Relaxed structures from a DFT study of Sn on Ga's site at the threading screw (c-type) dislocation in GaN (P63mc)

They can include metastable forms and reference structures, such as a clean host or a free molecule. Learned potentials proposed many of the starting structures, and made any amorphous part.

The defect in the dipole's cell (Ga335N336Sn, charge +1), relaxed in r2SCAN:
672
Lattice="17.5781 -19.2567 2.5678 20.6375 19.2567 -2.5087 0 0 10.3674" pbc="T T T"
N 15.388 13.285 -1.394
N 16.971 10.528 -1.342
N 23.314 10.563 -1.304
N 24.896 13.329 -1.293
N 20.141 10.551 -1.245
N 18.549 13.31 -1.19
N 21.723 13.324 -1.161
N 23.293 16.093 -0.991
Ga 13.75 8.688 -0.922
Ga 26.521 8.734 -0.885
N 20.12 16.083 -0.946
Ga 15.352 11.434 -0.803
Ga 15.344 5.944 -0.662
Ga 24.919 5.993 -0.673
Ga 16.943 8.695 -0.686
Ga 23.329 8.73 -0.666
Ga 24.926 11.479 -0.732
Ga 20.136 8.716 -0.599
Ga 18.539 11.455 -0.62
Ga 21.733 11.47 -0.598
Ga 16.942 14.2 -0.573
Ga 18.541 5.96 -0.511
Ga 21.731 5.98 -0.511
Ga 20.132 14.21 -0.46
Ga 23.324 14.222 -0.51
N 4.248 3.24 -0.253
Ga 16.951 3.21 -0.33
Ga 20.14 3.225 -0.278
Ga 23.319 3.248 -0.34
Ga 18.532 16.955 -0.235
Ga 21.71 16.965 -0.224
Ga 12.197 0.459 0.016
Ga 15.383 0.465 -0.012
Ga 18.565 0.47 0.002
Ga 21.733 0.485 0.013
Ga 24.873 0.522 -0.008
N 32.81 3.213 0.019
N 7.495 3.228 0.055
N 9.263 0.387 0.231
Ga 2.634 2.288 0.231
Ga 23.364 -2.264 0.381
Ga 5.828 2.285 0.35
Ga 34.463 2.264 0.395
Ga 13.824 -2.284 0.478
N 9.052 5.947 0.497
N 31.232 5.969 0.484
Ga 26.51 -2.238 0.604
Ga 31.259 2.266 0.684
N 29.585 3.222 0.667
N 10.62 8.7 0.689
N 29.657 8.733 0.739
Ga 24.969 -5.028 0.777
N 8.947 -3.145 0.773
N 10.739 3.211 0.802
N 7.43 -5.924 0.918
Ga 12.243 -5.022 0.906
Ga 10.633 -2.243 0.935
Ga 9.05 2.382 0.868
Ga 7.393 5.028 0.868
Ga 32.876 5.027 0.861
N 28.065 5.97 0.94
N 12.222 5.941 0.966
N 13.793 8.693 1.033
Ga 10.651 -7.767 1.141
Ga 26.558 -7.805 1.074
N 31.442 -3.218 1.127
Ga 8.985 7.773 1.144
N 26.486 8.734 1.07
N 15.391 11.438 1.15
Ga 28.126 -5.057 1.185
N 24.899 11.498 1.223
N 5.813 -3.163 1.313
N 26.482 3.195 1.349
Ga 29.717 5.041 1.327
N 15.372 5.917 1.294
N 24.898 5.964 1.282
N 16.964 8.685 1.267
N 23.312 8.724 1.287
N 18.553 11.463 1.333
Ga 29.738 -7.81 1.438
Ga 9.063 -4.983 1.361
Sn 29.707 -2.113 1.417
N 13.8 3.134 1.433
Ga 10.582 5.019 1.386
N 18.551 5.932 1.444
N 21.728 5.95 1.443
N 20.138 8.707 1.354
N 21.725 11.481 1.355
N 16.977 14.224 1.38
N 23.309 14.253 1.444
Ga 7.478 -7.767 1.498
N 34.532 -3.174 1.52
Ga 12.163 7.78 1.531
N 20.138 14.237 1.494
N 16.971 3.164 1.627
N 23.328 3.188 1.617
Ga 28.116 7.813 1.55
Ga 13.758 10.527 1.642
Ga 31.335 -5.082 1.684
N 7.162 -0.371 1.66
N 20.152 3.179 1.678
Ga 26.523 10.571 1.717
N 18.55 16.994 1.718
N 21.714 17.002 1.73
Ga 5.877 -5.029 1.783
N 4.163 -0.39 1.804
N 28.229 0.433 1.758
Ga 26.522 5.078 1.825
Ga 15.348 7.777 1.835
Ga 15.376 13.248 1.837
Ga 7.397 -2.252 1.886
N 1.021 -0.41 1.855
N 32.86 -0.377 1.886
N 36.064 -0.413 1.928
N 15.413 0.393 1.944
Ga 28.118 2.366 1.863
Ga 13.751 5.023 1.863
Ga 24.928 7.82 1.851
Ga 16.954 10.521 1.889
Ga 23.334 10.563 1.926
Ga 24.93 13.32 1.935
N 12.25 0.287 1.971
N 18.587 0.417 1.958
N 21.771 0.427 1.97
N 24.965 0.425 1.955
Ga 12.229 2.216 2.049
Ga 18.545 7.788 1.994
Ga 21.737 7.807 2.001
Ga 20.142 10.546 1.986
Ga 18.547 13.283 2.04
Ga 16.949 5.039 2.094
Ga 23.333 5.066 2.087
Ga 21.736 13.302 2.068
Ga 4.251 -2.279 2.186
Ga 32.945 -2.295 2.17
N 29.471 -0.147 2.18
N 2.619 2.351 2.187
Ga 20.143 5.051 2.161
Ga 23.325 16.058 2.236
N 15.395 -16.03 2.312
N 18.609 -16.023 2.251
N 17.017 -2.338 2.275
N 20.21 -2.326 2.259
N 23.416 -2.319 2.341
Ga 8.805 0.343 2.305
Ga 15.379 2.285 2.313
Ga 24.929 2.327 2.291
N 5.805 2.38 2.299
Ga 20.134 16.04 2.283
N 13.836 -2.363 2.43
Ga 18.56 2.299 2.394
Ga 21.745 2.311 2.396
N 34.445 2.342 2.355
N 17.001 -13.29 2.504
N 20.212 -13.285 2.508
N 18.615 -5.071 2.481
N 21.814 -5.062 2.529
N 18.609 -10.549 2.604
N 17.011 -7.813 2.627
N 20.214 -7.807 2.612
N 15.419 -5.081 2.581
N 26.661 -2.316 2.584
Ga 2.603 0.462 2.589
Ga 5.717 0.474 2.582
N 13.791 -13.291 2.659
N 23.425 -13.291 2.687
N 15.404 -10.553 2.684
N 21.816 -10.546 2.68
N 23.416 -7.799 2.75
N 25.015 -5.045 2.733
Ga 13.844 -0.461 2.749
Ga 17.003 -0.455 2.696
Ga 20.177 -0.446 2.7
Ga 23.358 -0.429 2.73
Ga 34.491 0.445 2.7
Ga 37.659 0.454 2.671
N 31.245 2.444 2.667
Ga 17.018 -16.974 2.805
N 13.813 -7.816 2.794
Ga 26.543 -0.409 2.764
Ga 31.401 0.582 2.751
N 8.965 2.27 2.824
N 7.422 5.059 2.822
N 32.852 5.088 2.816
N 25.017 -10.553 2.911
N 12.201 -10.537 2.912
N 12.232 -5.091 2.858
N 10.679 -2.422 2.894
N 26.603 -7.8 3.03
Ga 18.614 -3.203 2.974
Ga 21.8 -3.191 3.011
Ga 4.204 3.212 2.974
Ga 15.42 -14.226 3.13
Ga 18.609 -14.221 3.059
Ga 21.794 -14.221 3.144
N 10.61 -7.77 3.098
N 28.204 -5.057 3.141
Ga 15.443 -3.211 3.063
Ga 10.716 -0.536 3.103
N 9.032 7.764 3.102
Ga 17.017 -11.471 3.237
Ga 20.202 -11.466 3.237
Ga 17.027 -5.962 3.2
Ga 20.207 -5.953 3.178
Ga 25.004 -3.164 3.182
Ga 32.893 3.218 3.243
Ga 15.431 -8.719 3.34
Ga 18.614 -8.713 3.253
Ga 21.797 -8.708 3.318
Ga 23.389 -5.943 3.305
N 9.01 -4.991 3.322
Ga 7.378 3.178 3.267
N 10.627 4.968 3.347
N 29.634 5.039 3.288
Ga 13.83 -11.466 3.39
Ga 23.384 -11.471 3.398
N 29.786 -7.803 3.395
Ga 13.853 -5.973 3.381
Ga 12.302 -3.241 3.361
Ga 24.973 -8.717 3.533
N 7.434 -7.753 3.455
N 29.934 -2.448 3.494
N 12.205 7.749 3.489
N 28.069 7.8 3.507
Ga 12.24 -8.701 3.57
Ga 26.553 -5.958 3.602
N 31.415 -5.086 3.631
N 13.792 10.524 3.597
Ga 10.653 -11.459 3.686
Ga 10.655 -5.932 3.725
N 5.844 -4.979 3.741
Ga 28.191 -3.241 3.729
Ga 8.979 5.921 3.721
Ga 31.294 5.955 3.711
N 26.488 10.567 3.672
N 7.428 -2.171 3.844
N 27.96 2.266 3.82
N 13.797 4.983 3.821
N 26.462 5.049 3.78
N 15.379 7.76 3.79
N 24.896 7.806 3.805
N 16.968 10.532 3.842
N 15.383 13.297 3.788
Ga 9.065 -8.69 3.902
Ga 28.149 -8.722 3.863
Ga 29.633 3.227 3.909
N 18.555 7.778 3.947
Ga 10.572 8.691 3.917
N 20.14 10.552 3.939
N 23.313 10.564 3.88
N 24.896 13.33 3.891
Ga 29.751 -5.982 4.03
Ga 9.08 -3.164 3.978
N 12.242 2.175 3.994
Ga 10.564 3.134 3.994
N 16.968 5.01 4.048
N 23.306 5.042 4.04
N 21.726 7.796 3.954
Ga 29.704 8.726 3.967
N 18.547 13.312 3.994
N 21.722 13.324 4.022
Ga 7.479 -5.927 4.145
N 32.994 -2.268 4.112
N 4.255 -2.232 4.142
N 20.141 5.027 4.114
Ga 29.741 -0.686 4.234
N 24.875 2.287 4.242
Ga 12.154 5.926 4.193
Ga 28.106 5.983 4.168
N 20.116 16.084 4.238
N 23.292 16.094 4.193
N 15.383 2.245 4.267
N 18.559 2.264 4.348
N 21.728 2.276 4.35
Ga 13.75 8.69 4.262
Ga 26.521 8.734 4.299
Ga 31.405 -3.311 4.4
Ga 15.348 11.444 4.379
Ga 5.897 -3.175 4.538
N 2.643 0.501 4.541
N 5.848 0.535 4.514
Ga 15.344 5.945 4.521
Ga 24.918 5.995 4.512
Ga 16.942 8.697 4.497
Ga 23.328 8.731 4.518
Ga 24.926 11.479 4.452
N 37.672 0.492 4.625
Ga 26.499 3.268 4.582
Ga 20.135 8.717 4.585
Ga 18.538 11.456 4.563
Ga 21.732 11.471 4.586
Ga 16.938 14.203 4.611
N 13.776 -0.51 4.705
N 16.977 -0.492 4.651
N 20.158 -0.483 4.654
N 23.315 -0.476 4.682
N 26.403 -0.47 4.718
N 31.316 0.41 4.682
N 34.496 0.483 4.653
Ga 13.742 3.196 4.656
Ga 18.54 5.961 4.673
Ga 21.73 5.98 4.673
Ga 20.13 14.211 4.724
Ga 23.323 14.222 4.674
N 17.005 -16.918 4.762
Ga 34.536 -3.237 4.75
Ga 23.318 3.249 4.844
N 18.601 -3.227 4.929
Ga 7.506 -0.404 4.898
N 4.248 3.239 4.931
Ga 16.951 3.211 4.854
Ga 20.14 3.225 4.906
Ga 18.524 16.955 4.948
N 18.604 -14.175 5.014
N 15.393 -3.233 5.019
N 21.807 -3.222 4.967
Ga 4.258 -0.449 5.038
Ga 27.991 0.534 4.957
Ga 21.708 16.965 4.96
N 15.405 -14.181 5.085
N 21.801 -14.167 5.097
N 20.214 -5.964 5.132
N 25.022 -3.214 5.143
Ga 1.06 -0.461 5.084
Ga 32.91 -0.505 5.101
N 10.463 -0.407 5.083
N 17.007 -11.442 5.19
N 20.209 -11.438 5.19
N 18.611 -8.703 5.206
N 17.007 -5.967 5.154
Ga 36.093 -0.476 5.154
Ga 12.197 0.46 5.2
Ga 15.383 0.465 5.172
Ga 18.564 0.47 5.186
Ga 21.732 0.485 5.198
Ga 24.869 0.522 5.182
N 7.495 3.228 5.238
N 32.817 3.217 5.204
N 13.806 -11.439 5.345
N 15.406 -8.704 5.294
N 21.816 -8.704 5.272
N 13.796 -5.963 5.338
N 23.422 -5.963 5.261
N 12.166 -3.206 5.324
N 23.411 -11.45 5.352
N 9.262 0.387 5.414
Ga 2.634 2.288 5.415
Ga 15.424 -16.057 5.538
Ga 18.605 -16.049 5.48
N 12.199 -8.7 5.527
N 25.016 -8.72 5.488
Ga 17.006 -2.285 5.503
Ga 20.192 -2.279 5.485
Ga 5.828 2.285 5.534
N 10.608 -11.46 5.643
N 26.619 -5.963 5.557
Ga 23.378 -2.264 5.562
Ga 34.467 2.264 5.581
Ga 17.015 -13.301 5.733
Ga 20.196 -13.296 5.737
N 10.591 -5.934 5.684
Ga 18.61 -5.035 5.711
N 28.247 -3.177 5.676
Ga 13.824 -2.284 5.662
N 9.052 5.946 5.68
N 31.232 5.966 5.669
Ga 18.609 -10.544 5.834
N 28.199 -8.731 5.82
Ga 20.204 -7.788 5.842
Ga 15.426 -5.038 5.811
Ga 21.796 -5.031 5.758
Ga 26.556 -2.24 5.804
Ga 13.84 -13.293 5.887
Ga 23.377 -13.304 5.913
Ga 15.427 -10.543 5.914
Ga 21.793 -10.544 5.909
N 9.02 -8.697 5.859
Ga 17.019 -7.79 5.858
Ga 31.267 2.268 5.865
N 29.585 3.209 5.854
N 10.619 8.698 5.873
N 29.657 8.731 5.923
Ga 13.834 -7.789 6.024
Ga 23.389 -7.789 5.978
N 29.794 -5.961 5.983
Ga 24.977 -5.022 5.96
N 8.947 -3.145 5.957
N 10.739 3.21 5.986
Ga 32.878 5.028 6.046
Ga 24.978 -10.56 6.138
Ga 12.241 -10.54 6.14
N 7.43 -5.924 6.101
Ga 12.243 -5.022 6.089
Ga 10.633 -2.243 6.118
Ga 9.05 2.382 6.051
Ga 7.393 5.028 6.052
N 12.222 5.94 6.15
N 28.066 5.966 6.123
N 13.793 8.691 6.217
Ga 10.651 -7.767 6.325
Ga 26.565 -7.795 6.257
N 31.375 -3.166 6.333
Ga 8.984 7.772 6.327
N 26.486 8.732 6.254
N 15.394 11.43 6.332
Ga 28.147 -5.024 6.36
N 24.9 11.497 6.407
Ga 9.063 -4.982 6.545
N 5.813 -3.163 6.497
N 26.497 3.177 6.541
Ga 29.714 5.032 6.51
N 15.372 5.916 6.478
N 24.903 5.957 6.467
N 16.966 8.682 6.451
N 20.139 8.706 6.538
N 23.314 8.722 6.471
N 18.554 11.463 6.517
N 21.726 11.481 6.539
Ga 29.739 -7.803 6.624
N 13.8 3.134 6.617
Ga 10.582 5.019 6.569
N 18.552 5.931 6.627
N 21.73 5.948 6.627
N 16.976 14.223 6.566
N 23.309 14.253 6.628
Ga 7.478 -7.767 6.682
N 34.521 -3.172 6.705
Ga 29.73 -2.214 6.73
Ga 12.163 7.779 6.715
Ga 28.116 7.809 6.734
N 20.138 14.237 6.677
N 7.161 -0.371 6.843
N 16.972 3.163 6.811
N 23.331 3.185 6.801
Ga 13.758 10.525 6.824
Ga 31.329 -5.05 6.855
N 28.215 0.367 6.943
N 20.153 3.178 6.861
Ga 26.524 10.57 6.9
N 18.549 16.994 6.901
N 21.713 17.002 6.914
Ga 5.877 -5.029 6.967
N 1.021 -0.41 7.039
N 4.163 -0.39 6.988
Ga 28.127 2.31 7.048
Ga 13.751 5.022 7.047
Ga 26.529 5.066 7.007
Ga 15.348 7.775 7.019
Ga 24.93 7.816 7.034
Ga 15.38 13.237 7.02
Ga 7.397 -2.252 7.069
N 32.874 -0.373 7.068
N 36.065 -0.412 7.112
N 15.413 0.393 7.128
N 18.587 0.417 7.142
N 24.967 0.417 7.145
Ga 16.956 10.517 7.072
Ga 23.335 10.562 7.11
Ga 24.93 13.32 7.119
N 12.25 0.287 7.155
N 21.771 0.426 7.155
Ga 12.229 2.216 7.233
Ga 18.546 7.786 7.178
Ga 21.738 7.806 7.184
Ga 20.142 10.545 7.17
Ga 18.548 13.283 7.223
Ga 32.914 -2.293 7.334
N 29.484 -0.289 7.305
Ga 16.949 5.038 7.278
Ga 20.144 5.051 7.345
Ga 23.335 5.064 7.27
Ga 21.736 13.302 7.251
N 18.61 -16.023 7.435
Ga 4.251 -2.279 7.37
N 20.207 -2.326 7.441
N 2.619 2.351 7.371
Ga 23.325 16.058 7.419
N 15.398 -16.029 7.495
N 17.016 -2.338 7.458
N 23.408 -2.322 7.521
Ga 8.805 0.342 7.489
Ga 15.379 2.285 7.497
Ga 24.932 2.32 7.473
N 34.446 2.341 7.54
N 5.804 2.379 7.483
Ga 20.133 16.04 7.465
N 13.836 -2.363 7.613
Ga 18.561 2.299 7.578
Ga 21.746 2.31 7.58
N 17.002 -13.29 7.687
N 20.212 -13.285 7.692
N 18.613 -5.072 7.664
N 21.812 -5.064 7.712
N 13.792 -13.29 7.844
N 18.608 -10.549 7.787
N 17.011 -7.813 7.811
N 20.213 -7.808 7.796
N 15.419 -5.081 7.764
N 26.634 -2.335 7.782
Ga 2.603 0.462 7.773
Ga 5.717 0.474 7.765
N 31.238 2.418 7.847
N 23.425 -13.292 7.87
N 15.404 -10.552 7.868
N 21.815 -10.548 7.863
N 23.413 -7.803 7.933
N 25.009 -5.054 7.916
Ga 13.844 -0.461 7.932
Ga 17.002 -0.455 7.88
Ga 20.176 -0.446 7.884
Ga 23.358 -0.433 7.913
Ga 26.554 -0.422 7.941
Ga 34.489 0.443 7.885
Ga 31.376 0.545 7.901
Ga 37.659 0.453 7.855
Ga 17.02 -16.973 7.989
N 13.813 -7.816 7.977
N 12.232 -5.091 8.041
N 8.965 2.269 8.008
N 7.422 5.058 8.005
N 32.849 5.078 8.001
N 25.015 -10.556 8.094
N 12.2 -10.538 8.096
N 10.678 -2.423 8.078
Ga 18.609 -14.221 8.243
N 26.6 -7.809 8.212
Ga 15.442 -3.211 8.247
Ga 18.612 -3.203 8.158
Ga 21.794 -3.193 8.193
Ga 4.203 3.211 8.157
Ga 15.421 -14.225 8.314
Ga 21.793 -14.222 8.328
N 10.61 -7.771 8.282
N 28.196 -5.083 8.314
Ga 10.716 -0.536 8.287
N 9.031 7.763 8.286
Ga 17.017 -11.471 8.421
Ga 20.202 -11.467 8.42
Ga 18.613 -8.714 8.437
Ga 17.026 -5.962 8.384
Ga 20.205 -5.954 8.361
Ga 24.982 -3.175 8.364
Ga 32.885 3.203 8.425
Ga 15.431 -8.719 8.524
Ga 21.795 -8.71 8.502
Ga 23.385 -5.948 8.488
N 9.01 -4.991 8.505
Ga 12.301 -3.241 8.545
Ga 7.378 3.177 8.451
N 10.627 4.968 8.531
N 29.635 5.035 8.47
Ga 13.83 -11.466 8.574
Ga 23.382 -11.473 8.581
N 7.434 -7.754 8.639
N 29.785 -7.808 8.581
Ga 13.853 -5.974 8.565
Ga 24.97 -8.721 8.715
N 29.923 -2.51 8.676
N 12.205 7.748 8.673
N 28.069 7.798 8.69
Ga 12.24 -8.702 8.754
Ga 26.548 -5.968 8.78
N 31.42 -5.113 8.804
Ga 28.16 -3.257 8.846
N 13.793 10.522 8.781
Ga 10.653 -11.461 8.87
Ga 10.655 -5.932 8.908
N 5.844 -4.98 8.925
Ga 8.979 5.919 8.905
Ga 31.294 5.953 8.894
N 26.488 10.566 8.855
Ga 28.148 -8.725 9.046
N 7.428 -2.171 9.028
N 27.97 2.251 9.009
N 13.797 4.982 9.004
N 26.466 5.044 8.962
N 15.379 7.759 8.974
N 24.898 7.804 8.988
Ga 9.065 -8.691 9.086
Ga 29.641 3.224 9.086
N 18.556 7.776 9.131
N 21.727 7.795 9.137
Ga 10.571 8.688 9.101
Ga 29.747 -5.984 9.208
Ga 9.079 -3.164 9.161
N 12.242 2.174 9.178
Ga 10.564 3.133 9.178
N 16.968 5.009 9.232
N 23.307 5.04 9.223
Ga 29.704 8.725 9.15
Ga 7.479 -5.928 9.329
N 32.991 -2.267 9.283
N 4.254 -2.232 9.325
Ga 29.724 -0.722 9.323
N 20.142 5.026 9.298
N 24.876 2.285 9.424
Ga 12.153 5.925 9.377
Ga 28.107 5.981 9.352
Ga 31.425 -3.343 9.539
N 15.383 2.245 9.451
N 18.56 2.264 9.532
N 21.729 2.275 9.533
Ga 5.897 -3.175 9.722
N 2.642 0.501 9.725
N 5.847 0.535 9.698
N 16.977 -0.492 9.835
N 20.159 -0.483 9.838
N 31.293 0.398 9.849
N 34.488 0.48 9.84
N 37.669 0.491 9.809
Ga 13.742 3.196 9.839
Ga 26.498 3.266 9.761
N 17.005 -16.918 9.946
Ga 34.532 -3.234 9.929
N 13.776 -0.51 9.888
N 23.317 -0.478 9.866
N 26.42 -0.466 9.908
N 18.598 -3.228 10.113
Ga 7.506 -0.403 10.082
Ga 28.002 0.553 10.136
N 18.604 -14.175 10.197
N 15.392 -3.233 10.203
N 21.799 -3.224 10.15
Ga 4.258 -0.449 10.221
N 15.405 -14.181 10.269
N 21.8 -14.168 10.281
N 17.006 -5.968 10.338
N 20.211 -5.965 10.316
N 24.995 -3.222 10.324
Ga 1.058 -0.461 10.267
Ga 32.893 -0.503 10.274
Ga 36.088 -0.476 10.337
N 10.463 -0.407 10.267
N 17.006 -11.443 10.374
N 20.208 -11.439 10.373
N 18.61 -8.704 10.39
N 23.416 -5.967 10.445
N 23.409 -11.453 10.535
N 13.805 -11.443 10.529
N 15.405 -8.705 10.478
N 21.814 -8.706 10.456
N 13.796 -5.963 10.521
N 12.166 -3.206 10.508
Ga 15.423 -16.058 10.722
Ga 18.605 -16.05 10.663
N 12.199 -8.701 10.711
N 25.011 -8.726 10.671
N 26.604 -5.979 10.74
Ga 17.004 -2.285 10.687
Ga 20.188 -2.279 10.67
N 10.608 -11.462 10.827
N 28.157 -3.244 10.803
Ga 17.014 -13.301 10.916
Ga 20.195 -13.296 10.921
N 10.59 -5.934 10.868
Ga 18.609 -5.036 10.894
Ga 21.793 -5.032 10.942
Ga 18.608 -10.545 11.018
N 9.02 -8.698 11.042
N 28.196 -8.735 11.004
Ga 17.018 -7.791 11.042
Ga 20.203 -7.789 11.026
Ga 15.425 -5.038 10.995
Ga 13.837 -13.297 11.07
Ga 23.376 -13.306 11.097
Ga 15.426 -10.545 11.098
Ga 21.792 -10.546 11.092
Ga 13.833 -7.789 11.208
Ga 23.386 -7.792 11.162
N 29.788 -5.963 11.168
Ga 24.975 -10.563 11.322
Ga 12.24 -10.541 11.323
